Relaxed structures from a DFT study of ClF3 adsorbed on hydroxylated monoclinic HfO2(-111), with 2.3 terminal OH, 2.3 bridging OH and 2.3 H2O per nm²

They can include metastable forms and reference structures, such as a clean host or a free molecule. Learned potentials proposed many of the starting structures, and made any amorphous part.

A slab (ClF3H24Hf36O84), relaxed in r2SCAN+rVV10 with the first 54 atoms held:
148
Lattice="11.8704 0 0 -4.9449 11.0328 0 0 0 32" pbc="T T F"
H 5.781 0.335 5.001
H 0.175 4.016 5.002
H 6.436 7.677 5
H 2.74 1.61 5.149
H 3.403 8.965 5.148
O 3.085 2.509 5.249
H 2.27 3.106 5.204
H 9.008 5.277 5.155
O -2.521 6.178 5.25
H 8.532 6.772 5.204
O 3.746 9.864 5.249
H 2.93 10.46 5.204
O 6.57 0.337 5.549
O 7.226 7.679 5.548
O 0.965 4.016 5.55
H 7.351 2.435 5.778
H 1.745 6.111 5.779
H -3.86 9.795 5.774
O 7.866 3.129 6.224
O 2.26 6.805 6.224
O -3.345 10.486 6.223
O 10.631 0.476 6.784
O 5.026 4.154 6.785
O -0.58 7.831 6.784
O 4.208 0.469 6.934
O -1.397 4.146 6.936
O 4.867 7.824 6.936
Hf 9.511 2.274 7.338
Hf 3.906 5.952 7.338
Hf -1.699 9.63 7.337
Hf 3.778 2.548 7.42
Hf -1.828 6.225 7.42
Hf 4.438 9.903 7.42
O 8.237 0.675 7.487
O 2.632 4.353 7.487
O -2.974 8.031 7.483
Hf 6.253 0.118 7.598
O 1.75 1.951 7.561
Hf 0.649 3.796 7.598
O 8.016 5.628 7.565
Hf 6.913 7.473 7.598
O 2.41 9.307 7.561
Hf 0.501 0.396 7.899
Hf 6.766 4.074 7.9
Hf 1.161 7.751 7.899
O 5.815 2.093 8.199
O 0.21 5.771 8.199
O 6.476 9.449 8.198
O -0.583 2.231 8.48
O 5.682 5.909 8.48
O 0.077 9.586 8.479
O 8.479 3.11 8.806
O 2.873 6.789 8.806
O -2.731 10.466 8.805
O 3.735 2.85 9.456
O -1.864 6.522 9.457
O 4.4 10.192 9.461
O 6.617 0.159 9.836
O 1.013 3.837 9.838
O 7.279 7.529 9.851
O 0.208 0.288 10.02
O 6.465 3.974 10.025
O 0.862 7.645 10.022
Hf 5.463 2.001 10.356
Hf -0.137 5.668 10.358
Hf 6.117 9.348 10.354
O 4.203 0.414 10.587
Hf -0.267 2.292 10.619
O -1.395 4.088 10.611
O 4.865 7.77 10.614
Hf 0.391 9.644 10.61
Hf 5.996 5.979 10.664
O 9.646 1.679 10.799
Hf 8.507 3.485 10.806
O 4.043 5.358 10.827
Hf 2.91 7.157 10.821
O -1.573 9.04 10.813
Hf -2.694 10.854 10.798
Hf 8.388 0.109 11.031
Hf 2.785 3.775 11.04
Hf -2.809 7.442 11.031
O 1.763 1.806 11.397
O 8.043 5.482 11.381
O 2.427 9.158 11.388
O 7.23 1.942 11.555
O 1.63 5.613 11.57
O -3.981 9.301 11.601
O 4.498 2.909 11.935
O -1.09 6.593 11.936
O 5.198 10.292 11.943
O -0.262 2.607 12.641
O 0.388 9.999 12.62
O 6.026 6.332 12.677
O 8.846 3.524 12.937
O -2.387 10.909 12.926
O 3.236 7.22 12.975
O 8.03 0.024 13.149
O 2.412 3.664 13.187
O -3.157 7.348 13.181
Hf 1.479 1.705 13.538
Hf 7.743 5.36 13.508
Hf 2.124 9.059 13.495
Hf -3.614 9.32 13.723
Hf 7.59 1.96 13.798
O 6.498 3.785 13.805
Hf 2.003 5.647 13.8
O 0.878 7.502 13.83
O 5.606 1.398 13.907
O 0.007 5.088 13.909
O 0.257 0.127 13.975
Hf 4.468 3.228 13.968
Hf -1.133 6.888 13.974
O 6.305 8.765 13.998
Hf 5.139 10.599 13.958
Hf -1.27 3.498 14.107
Hf -0.62 10.863 14.095
Hf 4.982 7.192 14.245
O 4.03 5.257 14.438
O 9.639 1.61 14.503
O -1.641 9 14.512
O 3.87 9.057 14.531
O 3.217 1.616 14.642
O 9.495 5.291 14.632
O 0.403 2.68 15.199
O 6.715 6.189 15.163
O 1.031 10.002 15.191
H 0.917 3.379 15.636
H 1.538 10.71 15.627
O 7.26 1.708 15.848
O 1.691 5.504 15.85
H 7.152 6.69 15.857
O -3.901 9.136 15.977
O 5.161 3.262 16.137
O -0.441 6.963 16.143
H 5.97 2.663 16.189
H 5.497 4.164 16.243
H 0.391 6.38 16.186
H -0.107 7.866 16.242
H 7.133 9.602 16.241
O 5.6 10.367 16.231
H 8.043 1.721 16.406
H 2.474 5.574 16.405
F 4.787 7.456 16.356
H -3.174 9.386 16.556
H 10.566 0.199 16.665
Cl 4.329 9.263 17.322
F 3.977 10.686 18.151
F 3.217 8.424 18.314

A slab (ClF3H24Hf36O84), relaxed in r2SCAN+rVV10 with the first 54 atoms held:
148
Lattice="11.8704 0 0 -4.9449 11.0328 0 0 0 32" pbc="T T F"
H 5.781 0.335 5.001
H 0.175 4.016 5.002
H 6.436 7.677 5
H 2.74 1.61 5.149
H 3.403 8.965 5.148
O 3.085 2.509 5.249
H 2.27 3.106 5.204
H 9.008 5.277 5.155
O -2.521 6.178 5.25
H 8.532 6.772 5.204
O 3.746 9.864 5.249
H 2.93 10.46 5.204
O 6.57 0.337 5.549
O 7.226 7.679 5.548
O 0.965 4.016 5.55
H 7.351 2.435 5.778
H 1.745 6.111 5.779
H -3.86 9.795 5.774
O 7.866 3.129 6.224
O 2.26 6.805 6.224
O -3.345 10.486 6.223
O 10.631 0.476 6.784
O 5.026 4.154 6.785
O -0.58 7.831 6.784
O 4.208 0.469 6.934
O -1.397 4.146 6.936
O 4.867 7.824 6.936
Hf 9.511 2.274 7.338
Hf 3.906 5.952 7.338
Hf -1.699 9.63 7.337
Hf 3.778 2.548 7.42
Hf -1.828 6.225 7.42
Hf 4.438 9.903 7.42
O 8.237 0.675 7.487
O 2.632 4.353 7.487
O -2.974 8.031 7.483
Hf 6.253 0.118 7.598
O 1.75 1.951 7.561
Hf 0.649 3.796 7.598
O 8.016 5.628 7.565
Hf 6.913 7.473 7.598
O 2.41 9.307 7.561
Hf 0.501 0.396 7.899
Hf 6.766 4.074 7.9
Hf 1.161 7.751 7.899
O 5.815 2.093 8.199
O 0.21 5.771 8.199
O 6.476 9.449 8.198
O -0.583 2.231 8.48
O 5.682 5.909 8.48
O 0.077 9.586 8.479
O 8.479 3.11 8.806
O 2.873 6.789 8.806
O -2.731 10.466 8.805
O 3.737 2.852 9.456
O -1.855 6.539 9.464
O 4.401 10.209 9.453
O 6.619 0.162 9.831
O 1.02 3.858 9.845
O 7.28 7.517 9.846
O 0.201 0.293 10.018
O 6.464 3.977 10.025
O 0.868 7.643 10.027
Hf 5.464 1.993 10.351
Hf -0.145 5.674 10.355
Hf 6.125 9.353 10.358
O 4.203 0.41 10.586
Hf -0.267 2.299 10.613
O -1.404 4.092 10.562
O 4.864 7.769 10.588
Hf 0.396 9.65 10.614
Hf 5.994 5.98 10.656
O 9.658 1.688 10.834
Hf 8.506 3.494 10.804
O 4.031 5.364 10.831
Hf 2.918 7.176 10.812
O -1.555 9.027 10.831
Hf -2.701 10.835 10.807
Hf 8.394 0.109 11.028
Hf 2.789 3.772 11.037
Hf -2.823 7.454 11.044
O 1.765 1.799 11.378
O 8.039 5.493 11.378
O 2.431 9.167 11.385
O 7.232 1.946 11.552
O 1.627 5.632 11.619
O -3.975 9.292 11.565
O 4.495 2.903 11.929
O 5.159 10.256 11.93
O -1.088 6.539 11.968
O -0.211 2.747 12.62
O 0.419 10.027 12.622
O 6.013 6.336 12.671
O 8.851 3.554 12.923
O -2.359 10.906 12.938
O 3.259 7.259 12.966
O 8.035 0.033 13.162
O 2.403 3.666 13.18
O -3.162 7.371 13.187
Hf 1.493 1.697 13.498
Hf 7.747 5.383 13.499
Hf 2.146 9.086 13.508
O 0.218 0.153 13.719
Hf 2.019 5.683 13.744
Hf 7.594 1.987 13.789
O 6.496 3.81 13.793
O 0.895 7.511 13.837
Hf -3.612 9.338 13.807
O 5.613 1.411 13.916
Hf 4.467 3.224 13.954
Hf -1.123 6.922 13.981
O 6.285 8.78 13.988
Hf 5.132 10.615 13.957
Hf -1.266 3.512 14.099
Hf -0.604 10.866 14.1
O 0.106 5.098 14.186
Hf 4.994 7.223 14.231
O 3.98 5.234 14.415
O 9.643 1.659 14.45
O -1.551 8.969 14.459
O 3.212 1.63 14.642
O -2.356 5.302 14.596
O 3.875 9.07 14.59
O 0.333 2.509 15.212
O 6.725 6.232 15.161
O 1.052 10.011 15.196
H 1.568 10.7 15.649
O 7.288 1.781 15.839
H 0.868 3.062 15.791
H 7.173 6.776 15.819
O -3.842 9.399 15.857
O 2.015 6.096 16.05
H 11.122 0.656 16.128
O 5.176 3.319 16.13
O 5.847 10.777 16.102
H 5.983 2.716 16.189
H 5.532 4.218 16.194
O -0.639 7.01 16.196
H 6.675 10.206 16.189
F 4.62 7.184 16.322
H 8.074 1.753 16.392
H 2.664 5.451 16.368
H 0.164 6.477 16.357
H -0.357 7.919 16.374
H -3.058 9.383 16.41
Cl 2.813 7.686 17.057
F 1.312 8.015 17.76
F 3.496 9.016 17.875

A slab (ClF3H24Hf36O84), relaxed in r2SCAN+rVV10 with the first 54 atoms held:
148
Lattice="11.8704 0 0 -4.9449 11.0328 0 0 0 32" pbc="T T F"
H 5.781 0.335 5.001
H 0.175 4.016 5.002
H 6.436 7.677 5
H 2.74 1.61 5.149
H 3.403 8.965 5.148
O 3.085 2.509 5.249
H 2.27 3.106 5.204
H 9.008 5.277 5.155
O -2.521 6.178 5.25
H 8.532 6.772 5.204
O 3.746 9.864 5.249
H 2.93 10.46 5.204
O 6.57 0.337 5.549
O 7.226 7.679 5.548
O 0.965 4.016 5.55
H 7.351 2.435 5.778
H 1.745 6.111 5.779
H -3.86 9.795 5.774
O 7.866 3.129 6.224
O 2.26 6.805 6.224
O -3.345 10.486 6.223
O 10.631 0.476 6.784
O 5.026 4.154 6.785
O -0.58 7.831 6.784
O 4.208 0.469 6.934
O -1.397 4.146 6.936
O 4.867 7.824 6.936
Hf 9.511 2.274 7.338
Hf 3.906 5.952 7.338
Hf -1.699 9.63 7.337
Hf 3.778 2.548 7.42
Hf -1.828 6.225 7.42
Hf 4.438 9.903 7.42
O 8.237 0.675 7.487
O 2.632 4.353 7.487
O -2.974 8.031 7.483
Hf 6.253 0.118 7.598
O 1.75 1.951 7.561
Hf 0.649 3.796 7.598
O 8.016 5.628 7.565
Hf 6.913 7.473 7.598
O 2.41 9.307 7.561
Hf 0.501 0.396 7.899
Hf 6.766 4.074 7.9
Hf 1.161 7.751 7.899
O 5.815 2.093 8.199
O 0.21 5.771 8.199
O 6.476 9.449 8.198
O -0.583 2.231 8.48
O 5.682 5.909 8.48
O 0.077 9.586 8.479
O 8.479 3.11 8.806
O 2.873 6.789 8.806
O -2.731 10.466 8.805
O 3.738 2.851 9.462
O -1.866 6.521 9.459
O 4.395 10.197 9.462
O 6.618 0.162 9.839
O 1.015 3.838 9.84
O 7.278 7.513 9.842
O 0.206 0.291 10.021
O 6.471 3.972 10.022
O 0.864 7.648 10.021
Hf 5.46 1.997 10.366
Hf -0.141 5.668 10.362
Hf 6.117 9.35 10.361
O 4.205 0.415 10.602
Hf -0.264 2.293 10.617
O -1.399 4.089 10.609
Hf 6 5.97 10.627
O 4.867 7.769 10.623
Hf 0.396 9.648 10.617
O 9.646 1.681 10.804
Hf 8.51 3.475 10.807
O 4.042 5.365 10.816
Hf 2.9 7.162 10.809
O -1.564 9.036 10.81
Hf -2.699 10.842 10.806
Hf 8.389 0.105 11.044
Hf 2.792 3.779 11.049
Hf -2.811 7.452 11.035
O 1.77 1.805 11.396
O 8.04 5.473 11.398
O 2.43 9.161 11.399
O 7.231 1.939 11.575
O 1.63 5.614 11.571
O -3.978 9.289 11.572
O 4.52 2.934 11.947
O -1.091 6.594 11.942
O 5.178 10.297 11.939
O -0.254 2.635 12.633
O 0.407 10.003 12.628
O 6.027 6.304 12.652
O 8.829 3.532 12.944
O 3.225 7.226 12.942
O -2.384 10.887 12.927
O 8.037 0.001 13.191
O 2.428 3.673 13.199
O -3.173 7.343 13.18
Hf 1.479 1.692 13.521
Hf 7.769 5.361 13.508
Hf 2.129 9.063 13.527
Hf 7.591 1.966 13.832
Hf 1.991 5.642 13.814
O 0.89 7.497 13.839
Hf -3.62 9.314 13.773
O 0.244 0.123 13.899
O 5.609 1.414 13.899
O 6.515 3.832 13.94
O 0.014 5.085 13.93
O 6.252 8.757 13.863
Hf 4.475 3.225 13.998
Hf -1.131 6.902 13.981
Hf 5.126 10.577 13.973
Hf -1.267 3.493 14.107
Hf 4.96 7.178 14.09
Hf -0.619 10.859 14.098
O 4.053 5.295 14.445
O 9.645 1.613 14.486
O -1.589 8.98 14.477
O 3.209 1.604 14.609
O 9.496 5.292 14.617
O 3.876 8.981 14.633
O 0.388 2.641 15.199
O 6.74 6.475 15.237
O 1.037 10.013 15.193
H 7.227 7.322 15.48
H 1.549 10.711 15.642
H 0.907 3.318 15.663
O 7.88 8.857 15.803
O 7.271 1.677 15.861
O 1.72 5.47 15.859
O -0.445 6.924 16.147
O 4.998 3.045 16.163
H 0.38 6.344 16.203
H 6.57 9.897 16.212
O 5.805 10.538 16.165
H 11.143 0.378 16.304
H 5.878 2.584 16.255
H -0.126 7.825 16.299
H 8.054 1.666 16.418
H 2.506 5.501 16.416
H -3.213 8.769 16.365
H 5.012 3.896 16.647
F 4.936 5.457 17.275
Cl 6.771 5.75 17.302
F 8.465 6.036 17.364
F 6.796 5.209 18.888

A slab (ClF3H24Hf36O84), relaxed in r2SCAN+rVV10 with the first 54 atoms held:
148
Lattice="11.8704 0 0 -4.9449 11.0328 0 0 0 32" pbc="T T F"
H 5.781 0.335 5.001
H 0.175 4.016 5.002
H 6.436 7.677 5
H 2.74 1.61 5.149
H 3.403 8.965 5.148
O 3.085 2.509 5.249
H 2.27 3.106 5.204
H 9.008 5.277 5.155
O -2.521 6.178 5.25
H 8.532 6.772 5.204
O 3.746 9.864 5.249
H 2.93 10.46 5.204
O 6.57 0.337 5.549
O 7.226 7.679 5.548
O 0.965 4.016 5.55
H 7.351 2.435 5.778
H 1.745 6.111 5.779
H -3.86 9.795 5.774
O 7.866 3.129 6.224
O 2.26 6.805 6.224
O -3.345 10.486 6.223
O 10.631 0.476 6.784
O 5.026 4.154 6.785
O -0.58 7.831 6.784
O 4.208 0.469 6.934
O -1.397 4.146 6.936
O 4.867 7.824 6.936
Hf 9.511 2.274 7.338
Hf 3.906 5.952 7.338
Hf -1.699 9.63 7.337
Hf 3.778 2.548 7.42
Hf -1.828 6.225 7.42
Hf 4.438 9.903 7.42
O 8.237 0.675 7.487
O 2.632 4.353 7.487
O -2.974 8.031 7.483
Hf 6.253 0.118 7.598
O 1.75 1.951 7.561
Hf 0.649 3.796 7.598
O 8.016 5.628 7.565
Hf 6.913 7.473 7.598
O 2.41 9.307 7.561
Hf 0.501 0.396 7.899
Hf 6.766 4.074 7.9
Hf 1.161 7.751 7.899
O 5.815 2.093 8.199
O 0.21 5.771 8.199
O 6.476 9.449 8.198
O -0.583 2.231 8.48
O 5.682 5.909 8.48
O 0.077 9.586 8.479
O 8.479 3.11 8.806
O 2.873 6.789 8.806
O -2.731 10.466 8.805
O 3.748 2.874 9.454
O -1.85 6.55 9.455
O 4.397 10.208 9.456
O 6.62 0.163 9.829
O 1.024 3.856 9.846
O 7.28 7.521 9.838
O 0.2 0.292 10.02
O 6.464 3.971 10.028
O 0.865 7.651 10.019
Hf 5.465 1.992 10.351
Hf -0.139 5.678 10.358
Hf 6.124 9.35 10.353
O -1.403 4.09 10.548
O 4.194 0.409 10.553
Hf -0.265 2.303 10.614
O 4.868 7.766 10.588
Hf 0.386 9.653 10.603
Hf 6.007 5.977 10.653
O 9.66 1.679 10.837
Hf 8.512 3.488 10.802
Hf 2.92 7.178 10.813
O -1.558 9.036 10.847
Hf -2.705 10.843 10.805
O 4.055 5.369 10.871
Hf 8.39 0.105 11.035
Hf 2.792 3.781 11.041
Hf -2.82 7.452 11.036
O 1.77 1.809 11.369
O 8.052 5.489 11.358
O 2.411 9.171 11.382
O 7.239 1.931 11.56
O 1.656 5.651 11.578
O -3.986 9.292 11.57
O 4.476 2.84 11.938
O -1.121 6.534 11.945
O 5.149 10.239 11.938
O -0.209 2.748 12.613
O 0.432 10.101 12.617
O 6.07 6.369 12.668
O 8.883 3.567 12.919
O -2.371 10.918 12.929
O 3.308 7.374 13.041
O 8.049 0.009 13.196
O 2.408 3.679 13.182
O -3.176 7.371 13.186
Hf 1.503 1.729 13.487
Hf 7.782 5.367 13.487
Hf 2.078 9.103 13.488
O 6.486 3.805 13.639
O 0.861 7.53 13.639
O 0.214 0.172 13.665
Hf 7.618 2.016 13.798
Hf 2.03 5.692 13.783
Hf -3.623 9.34 13.788
Hf 5.181 10.682 13.941
Hf 4.495 3.229 13.955
Hf -1.123 6.928 13.969
O 5.671 1.398 14.072
Hf -1.244 3.544 14.102
O 0.079 5.114 14.052
O 6.222 8.807 14.06
Hf -0.634 10.885 14.106
Hf 5.04 7.133 14.237
O 4.062 5.238 14.304
O 9.679 1.639 14.407
O -1.578 8.986 14.413
O 3.22 1.631 14.625
O -2.346 5.319 14.616
O 3.77 9.18 14.866
O 0.357 2.555 15.202
O 6.749 6.165 15.153
O 0.934 9.886 15.207
O 7.525 2.46 15.807
H 0.895 3.123 15.766
O 1.895 5.962 15.812
O -3.795 9.552 15.83
H 1.461 10.452 15.787
H 7.169 6.564 15.919
H 11.129 0.745 16.136
O 5.177 3.425 16.098
H 0.529 6.648 16.141
O -0.366 7.133 16.084
H -0.131 8.072 16.138
O 5.909 10.849 16.086
H 6.11 3.026 16.16
H 5.297 4.374 16.242
H 6.773 10.314 16.162
H 2.698 6.076 16.331
F 4.531 7.098 16.271
H 8.188 2.14 16.423
H -3.029 9.457 16.398
Cl 3.674 9.04 16.707
F 3.087 10.628 16.78
F 3.534 8.965 18.451
